Relaxed structures: I41/amd TiO2(112) on P4/nmm SnO(001)

1 cell of TiO2(112) on 2 of SnO(001), with [11-1] along [110]; the film is strained by +0.3% and −1.6% in the plane and +0.7% along its normal. The learned potential PET-MAD placed the film on the substrate, for up to three pairs of terminations. DFT then relaxed up to 6 Å on each side of the interface, with the rest of the substrate held and the rest of the film rigid, and the same atoms of each slab alone.

The interface (52 O, 20 Sn and 16 Ti atoms), relaxed in r2SCAN+rVV10:
88
Lattice="3.7972 3.7972 0 -3.7972 3.7972 0 0 0 56" pbc="T T F"
Sn -0.005 1.901 7.067
Sn -0.005 5.698 7.067
O 1.893 1.902 8.229
O -0.006 3.801 8.229
O 3.792 3.801 8.229
O 1.893 5.699 8.229
Sn -1.903 3.8 9.381
Sn 1.894 3.801 9.381
Sn 0 1.899 11.973
Sn 0 5.696 11.973
O 0 0 13.124
O -1.899 1.899 13.124
O 1.899 1.899 13.124
O 0 3.797 13.124
Sn -1.899 3.797 14.276
Sn 1.899 3.797 14.276
Sn 0 1.899 16.744
Sn 0 5.696 16.744
O 0 0 17.895
O -1.899 1.899 17.895
O 1.899 1.899 17.895
O 0 3.797 17.895
Sn -1.899 3.797 19.047
Sn 1.899 3.797 19.047
Sn 0 1.899 21.514
Sn 0 5.696 21.514
O 0 0 22.666
O -1.899 1.899 22.666
O 1.899 1.899 22.666
O 0 3.797 22.666
Sn -1.899 3.797 23.818
Sn 1.899 3.797 23.818
Sn 0.043 1.869 26.418
Sn -0.029 5.738 26.418
O -1.888 1.91 27.462
O 0.012 3.808 27.462
O 1.897 1.907 27.649
O -3.788 3.795 27.649
Sn -1.846 3.741 28.708
Sn 1.843 3.85 28.708
O 0.366 1.315 30.626
O -0.586 6.063 30.625
Ti 3.149 3.925 31.585
Ti -1.771 5.048 31.585
O 1.78 2.695 32.615
O -3 3.676 32.612
O -0.571 4.08 32.814
O 2.181 5.124 32.813
Ti -1.759 2.953 33.883
Ti 1.054 3.938 33.883
O -0.156 2.697 34.858
O 0.801 5.54 34.859
O 2.245 3.211 35.243
O -2.488 4.144 35.238
Ti 1.03 2.013 36.22
Ti 0.114 6.727 36.221
O -0.145 0.775 37.211
O -1.118 5.537 37.202
O 0.305 3.18 37.576
O 1.28 6.006 37.582
Ti -0.872 1.944 38.571
Ti 0.044 4.824 38.569
O -1.131 3.586 39.56
O 1.693 4.551 39.551
O 0.294 1.223 39.931
O -0.681 5.991 39.926
Ti 2.856 3.838 40.919
Ti -1.858 4.755 40.92
O 1.68 2.6 41.91
O -3.09 3.566 41.901
O -0.691 4.034 42.28
O 2.131 5.005 42.275
Ti -1.927 2.852 43.268
Ti 0.954 3.769 43.27
O -0.253 2.576 44.24
O 0.681 5.442 44.244
O 2.149 3.094 44.615
O -2.602 4.047 44.613
Ti 0.964 1.837 45.596
Ti -0.06 6.659 45.598
O -0.216 0.694 46.647
O -1.205 5.48 46.647
O 0.297 3.101 46.866
O 1.202 5.992 46.869
Ti -1.168 1.941 47.888
Ti 0.043 4.526 47.886
O -1.088 3.531 48.884
O 1.634 4.605 48.883

The strained slab of I41/amd TiO2(112) alone (32 O and 16 Ti atoms), relaxed in r2SCAN+rVV10:
48
Lattice="3.7972 3.7972 0 -3.7972 3.7972 0 0 0 32" pbc="T T F"
O 0.383 1.205 6.862
O -0.705 6.087 6.858
Ti 3.172 3.878 7.847
Ti -1.823 5.075 7.846
O 1.719 2.685 8.891
O -3.011 3.617 8.884
O -0.585 4.106 9.08
O 2.205 5.113 9.081
Ti -1.739 2.957 10.144
Ti 1.054 3.962 10.144
O -0.147 2.712 11.128
O 0.811 5.553 11.129
O 2.256 3.229 11.504
O -2.475 4.16 11.497
Ti 1.045 2.031 12.479
Ti 0.129 6.746 12.48
O -0.13 0.794 13.47
O -1.103 5.556 13.46
O 0.32 3.199 13.835
O 1.295 6.025 13.84
Ti -0.857 1.963 14.829
Ti 0.059 4.843 14.828
O -1.116 3.605 15.819
O 1.708 4.57 15.81
O 0.31 1.242 16.19
O -0.666 6.01 16.184
Ti 2.871 3.857 17.177
Ti -1.842 4.774 17.179
O 1.696 2.619 18.168
O -3.075 3.585 18.159
O -0.676 4.053 18.539
O 2.146 5.024 18.534
Ti -1.912 2.871 19.527
Ti 0.969 3.788 19.528
O -0.237 2.595 20.499
O 0.696 5.461 20.503
O 2.164 3.113 20.873
O -2.587 4.066 20.871
Ti 0.979 1.856 21.855
Ti -0.045 6.678 21.856
O -0.201 0.713 22.905
O -1.19 5.499 22.906
O 0.312 3.119 23.124
O 1.217 6.011 23.128
Ti -1.153 1.96 24.146
Ti 0.058 4.545 24.145
O -1.073 3.55 25.143
O 1.649 4.624 25.142
